Relaxed structures: Fm-3m RbBr(110) on P3221 SiO2(10-10)

3 cells of RbBr(110) on 4 of SiO2(10-10), with [1-10] along [1-210]; the film is strained by +4.7% and +0.5% in the plane and −0.8% along its normal. The learned potential PET-MAD placed the film on the substrate, for up to three pairs of terminations. DFT then relaxed up to 6 Å on each side of the interface, with the rest of the substrate held and the rest of the film rigid, and the same atoms of each slab alone.

The interface (24 Br, 120 O, 24 Rb and 60 Si atoms), relaxed in r2SCAN+rVV10:
228
Lattice="4.874 0 0 0 21.531 0 0 0 53.76" pbc="T T F"
O 4.473 4.505 7.254
O 4.473 9.888 7.254
O 4.473 15.271 7.254
O 4.473 20.653 7.254
Si 4.843 3.753 8.505
Si 4.843 9.136 8.505
Si 4.843 14.519 8.505
Si 4.843 19.902 8.505
O 4.135 2.419 9.047
O 4.135 7.802 9.047
O 4.135 13.185 9.047
O 4.135 18.567 9.047
O 1.075 4.196 9.601
O 1.075 9.578 9.601
O 1.075 14.961 9.601
O 1.075 20.344 9.601
O 2.128 1.178 10.191
O 2.128 6.56 10.191
O 2.128 11.943 10.191
O 2.128 17.326 10.191
Si 3.595 1.794 10.437
Si 3.595 7.177 10.437
Si 3.595 12.559 10.437
Si 3.595 17.942 10.437
Si 1.16 5.38 10.713
Si 1.16 10.763 10.713
Si 1.16 16.146 10.713
Si 1.16 21.529 10.713
O 4.555 0.599 10.944
O 4.555 5.982 10.944
O 4.555 11.364 10.944
O 4.555 16.747 10.944
O 3.562 2.972 11.54
O 3.562 8.355 11.54
O 3.562 13.738 11.54
O 3.562 19.12 11.54
O 1.696 4.76 12.097
O 1.696 10.143 12.097
O 1.696 15.526 12.097
O 1.696 20.908 12.097
Si 2.619 3.578 12.7
Si 2.619 8.961 12.7
Si 2.619 14.344 12.7
Si 2.619 19.727 12.7
O 1.676 2.396 13.264
O 1.676 7.778 13.264
O 1.676 13.161 13.264
O 1.676 18.544 13.264
O 3.544 4.193 13.865
O 3.544 9.575 13.865
O 3.544 14.958 13.865
O 3.544 20.341 13.865
O 4.529 1.19 14.433
O 4.529 6.573 14.433
O 4.529 11.956 14.433
O 4.529 17.338 14.433
Si 1.132 1.794 14.659
Si 1.132 7.177 14.659
Si 1.132 12.56 14.659
Si 1.132 17.942 14.659
Si 3.569 0 14.959
Si 3.569 5.383 14.959
Si 3.569 10.766 14.959
Si 3.569 16.148 14.959
O 2.092 0.604 15.185
O 2.092 5.987 15.185
O 2.092 11.37 15.185
O 2.092 16.752 15.185
O 1.107 2.984 15.753
O 1.107 8.367 15.753
O 1.107 13.75 15.753
O 1.107 19.133 15.753
O 4.112 4.779 16.351
O 4.112 10.161 16.351
O 4.112 15.544 16.351
O 4.112 20.927 16.351
Si 0.173 3.589 16.919
Si 0.173 8.971 16.919
Si 0.173 14.354 16.919
Si 0.173 19.737 16.919
O 4.112 2.398 17.488
O 4.112 7.781 17.488
O 4.112 13.164 17.488
O 4.112 18.547 17.488
O 1.107 4.193 18.086
O 1.107 9.575 18.086
O 1.107 14.958 18.086
O 1.107 20.341 18.086
O 2.092 1.19 18.654
O 2.092 6.573 18.654
O 2.092 11.956 18.654
O 2.092 17.338 18.654
Si 3.569 1.794 18.88
Si 3.569 7.177 18.88
Si 3.569 12.56 18.88
Si 3.569 17.942 18.88
Si 1.132 0 19.18
Si 1.132 5.383 19.18
Si 1.132 10.766 19.18
Si 1.132 16.148 19.18
O 4.529 0.604 19.406
O 4.529 5.987 19.406
O 4.529 11.37 19.406
O 4.529 16.752 19.406
O 3.544 2.984 19.974
O 3.544 8.367 19.974
O 3.544 13.75 19.974
O 3.544 19.133 19.974
O 1.675 4.779 20.572
O 1.675 10.161 20.572
O 1.675 15.544 20.572
O 1.675 20.927 20.572
Si 2.61 3.589 21.14
Si 2.61 8.971 21.14
Si 2.61 14.354 21.14
Si 2.61 19.737 21.14
O 1.675 2.398 21.709
O 1.675 7.781 21.709
O 1.675 13.164 21.709
O 1.675 18.547 21.709
O 3.544 4.193 22.307
O 3.544 9.575 22.307
O 3.544 14.958 22.307
O 3.544 20.341 22.307
O 4.529 1.19 22.875
O 4.529 6.573 22.875
O 4.529 11.956 22.875
O 4.529 17.338 22.875
Si 1.132 1.794 23.101
Si 1.132 7.177 23.101
Si 1.132 12.56 23.101
Si 1.132 17.942 23.101
Si 3.557 0.024 23.354
Si 3.597 5.345 23.445
Si 3.578 10.758 23.411
Si 3.563 16.159 23.385
O 2.073 0.577 23.584
O 2.123 5.994 23.631
O 2.101 11.377 23.633
O 2.085 16.753 23.632
O 1.093 19.16 24.117
O 1.097 8.333 24.236
O 1.119 2.889 24.274
O 1.086 13.754 24.252
O 4.189 21.069 24.73
O 4.128 4.621 24.815
O 4.134 10.144 24.792
O 4.118 15.612 24.787
Si 0.278 19.92 25.257
Si 0.226 9.004 25.42
Si 0.145 14.423 25.408
Si 0.367 3.623 25.497
O 4.12 18.89 25.949
O 4.064 13.264 25.957
O 1.469 20.542 26.113
O 1.504 4.571 26.177
O 4.241 7.902 26.206
O 1.258 9.716 26.47
O 4.788 2.586 26.665
O 0.88 15.21 26.68
O 1.878 17.624 26.757
O 2.002 12.198 27.127
O 3.576 0.405 27.178
Si 3.246 18.394 27.197
Si 3.541 12.75 27.42
Si 2.243 21.092 27.397
Si 1.377 5.467 27.486
O 2.321 6.748 27.492
Si 1.068 10.948 27.473
Si 0.832 16.616 27.468
Si 3.874 7.294 27.685
O 4.416 11.358 27.663
O 4.739 5.874 27.79
O 4.259 17.262 27.817
Si 4.63 1.448 27.884
O 1.159 0.532 28.103
O 2.777 19.673 28.121
O 3.636 13.763 28.594
O 4.057 8.163 28.963
Br 2.014 4.159 29.223
O 4.231 1.907 29.332
Br 1.752 10.391 29.577
Br 1.624 16.62 29.613
Rb 1.201 13.537 29.883
Rb 1.516 7.316 30.243
Rb 1.83 0.718 30.686
Rb 4.317 3.336 31.657
Rb 4.072 10.036 32.033
Rb 4.026 17.038 32.141
Br 4.141 20.463 32.204
Br 3.903 13.5 32.33
Br 3.992 6.554 32.387
Br 1.579 2.683 34.529
Rb 1.579 6.272 34.529
Br 1.579 9.861 34.529
Rb 1.579 13.449 34.529
Br 1.579 17.038 34.529
Rb 1.579 20.626 34.529
Rb 4.016 2.683 36.932
Br 4.016 6.272 36.932
Rb 4.016 9.861 36.932
Br 4.016 13.449 36.932
Rb 4.016 17.038 36.932
Br 4.016 20.626 36.932
Br 1.579 2.683 39.337
Rb 1.579 6.272 39.337
Br 1.579 9.861 39.337
Rb 1.579 13.449 39.337
Br 1.579 17.038 39.337
Rb 1.579 20.626 39.337
Rb 4.016 2.683 41.741
Br 4.016 6.272 41.741
Rb 4.016 9.861 41.741
Br 4.016 13.449 41.741
Rb 4.016 17.038 41.741
Br 4.016 20.626 41.741
Br 1.576 2.684 44.201
Rb 1.584 6.276 44.188
Br 1.576 9.861 44.201
Rb 1.584 13.453 44.188
Br 1.576 17.038 44.201
Rb 1.584 20.63 44.188
Rb 4.011 2.681 46.459
Br 4.026 6.267 46.482
Rb 4.011 9.858 46.459
Br 4.026 13.444 46.482
Rb 4.011 17.035 46.459
Br 4.026 20.621 46.482

The strained slab of Fm-3m RbBr(110) alone (24 Br and 24 Rb atoms), relaxed in r2SCAN+rVV10:
48
Lattice="4.874 0 0 0 21.531 0 0 0 30.24" pbc="T T F"
Br 3.643 1.192 6.766
Rb 3.629 4.789 6.802
Br 3.638 8.369 6.771
Rb 3.632 11.964 6.804
Br 3.641 15.559 6.763
Rb 3.629 19.155 6.807
Rb 1.204 1.203 9.063
Br 1.19 4.791 9.075
Rb 1.2 8.383 9.065
Br 1.194 11.969 9.071
Rb 1.2 15.567 9.059
Br 1.194 19.147 9.073
Br 3.634 1.198 11.524
Rb 3.634 4.786 11.524
Br 3.634 8.375 11.524
Rb 3.634 11.963 11.524
Br 3.634 15.552 11.524
Rb 3.634 19.14 11.524
Rb 1.196 1.198 13.928
Br 1.196 4.786 13.928
Rb 1.196 8.375 13.928
Br 1.196 11.963 13.928
Rb 1.196 15.552 13.928
Br 1.196 19.14 13.928
Br 3.634 1.198 16.332
Rb 3.634 4.786 16.332
Br 3.634 8.375 16.332
Rb 3.634 11.963 16.332
Br 3.634 15.552 16.332
Rb 3.634 19.14 16.332
Rb 1.196 1.198 18.736
Br 1.196 4.786 18.736
Rb 1.196 8.375 18.736
Br 1.196 11.963 18.736
Rb 1.196 15.552 18.736
Br 1.196 19.14 18.736
Br 3.631 1.198 21.196
Rb 3.639 4.79 21.183
Br 3.631 8.375 21.196
Rb 3.639 11.967 21.183
Br 3.631 15.552 21.196
Rb 3.639 19.144 21.183
Rb 1.192 1.195 23.455
Br 1.206 4.781 23.478
Rb 1.192 8.372 23.455
Br 1.206 11.958 23.478
Rb 1.192 15.549 23.455
Br 1.206 19.135 23.478

The interface (24 Br, 120 O, 24 Rb and 60 Si atoms), relaxed in r2SCAN+rVV10:
228
Lattice="4.874 0 0 0 21.531 0 0 0 51.2" pbc="T T F"
O 0.984 3.945 6.557
O 0.984 9.328 6.557
O 0.984 14.711 6.557
O 0.984 20.094 6.557
O 2.753 0.761 6.796
O 2.753 6.143 6.796
O 2.753 11.526 6.796
O 2.753 16.909 6.796
Si 1.468 5.165 7.347
Si 1.468 10.547 7.347
Si 1.468 15.93 7.347
Si 1.468 21.313 7.347
Si 3.839 1.584 7.564
Si 3.839 6.967 7.564
Si 3.839 12.349 7.564
Si 3.839 17.732 7.564
O 0.406 1.032 7.653
O 0.406 6.415 7.653
O 0.406 11.797 7.653
O 0.406 17.18 7.653
O 3.558 2.802 8.509
O 3.558 8.185 8.509
O 3.558 13.568 8.509
O 3.558 18.95 8.509
O 1.97 4.863 8.911
O 1.97 10.246 8.911
O 1.97 15.629 8.911
O 1.97 21.011 8.911
Si 2.636 3.586 9.606
Si 2.636 8.969 9.606
Si 2.636 14.352 9.606
Si 2.636 19.735 9.606
O 1.626 2.47 10.181
O 1.626 7.852 10.181
O 1.626 13.235 10.181
O 1.626 18.618 10.181
O 3.572 4.16 10.792
O 3.572 9.543 10.792
O 3.572 14.926 10.792
O 3.572 20.308 10.792
O 4.532 1.18 11.316
O 4.532 6.563 11.316
O 4.532 11.946 11.316
O 4.532 17.329 11.316
Si 1.129 1.802 11.56
Si 1.129 7.185 11.56
Si 1.129 12.568 11.56
Si 1.129 17.95 11.56
Si 3.569 0 11.861
Si 3.569 5.383 11.861
Si 3.569 10.766 11.861
Si 3.569 16.148 11.861
O 2.092 0.604 12.087
O 2.092 5.987 12.087
O 2.092 11.37 12.087
O 2.092 16.752 12.087
O 1.107 2.984 12.656
O 1.107 8.367 12.656
O 1.107 13.75 12.656
O 1.107 19.133 12.656
O 4.112 4.779 13.254
O 4.112 10.161 13.254
O 4.112 15.544 13.254
O 4.112 20.927 13.254
Si 0.173 3.589 13.822
Si 0.173 8.971 13.822
Si 0.173 14.354 13.822
Si 0.173 19.737 13.822
O 4.112 2.398 14.39
O 4.112 7.781 14.39
O 4.112 13.164 14.39
O 4.112 18.547 14.39
O 1.107 4.193 14.988
O 1.107 9.575 14.988
O 1.107 14.958 14.988
O 1.107 20.341 14.988
O 2.092 1.19 15.556
O 2.092 6.573 15.556
O 2.092 11.956 15.556
O 2.092 17.338 15.556
Si 3.569 1.794 15.782
Si 3.569 7.177 15.782
Si 3.569 12.56 15.782
Si 3.569 17.942 15.782
Si 1.132 0 16.082
Si 1.132 5.383 16.082
Si 1.132 10.766 16.082
Si 1.132 16.148 16.082
O 4.529 0.604 16.308
O 4.529 5.987 16.308
O 4.529 11.37 16.308
O 4.529 16.752 16.308
O 3.544 2.984 16.877
O 3.544 8.367 16.877
O 3.544 13.75 16.877
O 3.544 19.133 16.877
O 1.675 4.779 17.475
O 1.675 10.161 17.475
O 1.675 15.544 17.475
O 1.675 20.927 17.475
Si 2.61 3.589 18.043
Si 2.61 8.971 18.043
Si 2.61 14.354 18.043
Si 2.61 19.737 18.043
O 1.675 2.398 18.611
O 1.675 7.781 18.611
O 1.675 13.164 18.611
O 1.675 18.547 18.611
O 3.544 4.193 19.209
O 3.544 9.575 19.209
O 3.544 14.958 19.209
O 3.544 20.341 19.209
O 4.529 1.19 19.777
O 4.529 6.573 19.777
O 4.529 11.956 19.777
O 4.529 17.338 19.777
Si 1.132 1.794 20.003
Si 1.132 7.177 20.003
Si 1.132 12.56 20.003
Si 1.132 17.942 20.003
Si 3.569 0 20.303
Si 3.569 5.383 20.303
Si 3.569 10.766 20.303
Si 3.569 16.148 20.303
O 2.092 0.604 20.529
O 2.092 5.987 20.529
O 2.092 11.37 20.529
O 2.092 16.752 20.529
O 1.107 2.984 21.098
O 1.107 8.367 21.098
O 1.107 13.75 21.098
O 1.107 19.133 21.098
O 4.125 4.818 21.704
O 4.087 10.137 21.695
O 4.088 15.501 21.683
O 4.148 20.941 21.701
Si 0.126 3.569 22.222
Si 0.079 19.63 22.242
Si 0.145 8.954 22.263
Si 0.105 14.283 22.25
O 3.92 18.404 22.475
O 3.988 2.364 22.602
O 4.088 7.741 22.825
O 4.009 13.088 22.784
O 0.946 4.089 23.52
O 1.003 9.561 23.489
O 0.964 14.783 23.504
O 1.859 17.189 23.552
O 0.849 19.971 23.611
O 1.912 1.192 23.804
Si 3.316 17.829 23.858
Si 3.396 1.792 23.967
O 2.1 6.41 23.963
O 2.071 11.894 24.065
Si 3.513 7.157 24.21
Si 3.502 12.611 24.242
Si 0.924 16.162 24.379
O 4.264 16.662 24.447
Si 1.068 5.331 24.559
Si 1.061 10.758 24.585
O 4.337 0.685 24.661
O 4.514 6.026 24.82
O 4.509 11.476 24.85
O 3.03 19.105 24.822
O 3.324 3.05 25.023
Si 1.006 0.777 25.098
Si 1.451 19.517 25.089
O 3.35 8.347 25.289
O 3.424 13.84 25.297
O 1.573 15.722 25.782
O 1.538 21.007 25.848
O 1.55 4.679 25.998
O 1.533 10.1 25.992
O 0.739 18.487 25.996
O 1.14 2.03 26.162
Si 2.218 3.217 26.178
Si 2.482 14.572 26.438
Si 2.257 8.717 26.46
O 1.458 7.513 27.019
O 1.861 13.585 27.459
Rb 3.613 19.174 27.648
Rb 4.15 6.144 27.773
Rb 4.439 12.379 27.822
Br 3.912 15.85 27.75
Br 3.293 2.992 28.114
Br 3.58 9.384 28.228
Rb 1.436 15.153 30.083
Br 1.189 19.486 30.228
Rb 1.159 1.332 30.362
Br 1.152 4.948 30.362
Rb 1.214 8.395 30.392
Br 1.258 11.765 30.538
Br 3.652 1.202 32.684
Rb 3.652 4.79 32.684
Br 3.652 8.379 32.684
Rb 3.652 11.967 32.684
Br 3.652 15.556 32.684
Rb 3.652 19.144 32.684
Rb 1.215 1.202 35.088
Br 1.215 4.79 35.088
Rb 1.215 8.379 35.088
Br 1.215 11.967 35.088
Rb 1.215 15.556 35.088
Br 1.215 19.144 35.088
Br 3.652 1.202 37.492
Rb 3.652 4.79 37.492
Br 3.652 8.379 37.492
Rb 3.652 11.967 37.492
Br 3.652 15.556 37.492
Rb 3.652 19.144 37.492
Rb 1.215 1.202 39.896
Br 1.215 4.79 39.896
Rb 1.215 8.379 39.896
Br 1.215 11.967 39.896
Rb 1.215 15.556 39.896
Br 1.215 19.144 39.896
Rb 3.657 4.794 42.343
Rb 3.657 11.971 42.343
Rb 3.657 19.148 42.343
Br 3.649 1.202 42.356
Br 3.649 8.379 42.356
Br 3.649 15.556 42.356
Rb 1.21 1.199 44.615
Br 1.224 4.785 44.638
Rb 1.21 8.376 44.615
Br 1.224 11.962 44.638
Rb 1.21 15.553 44.615
Br 1.224 19.139 44.638
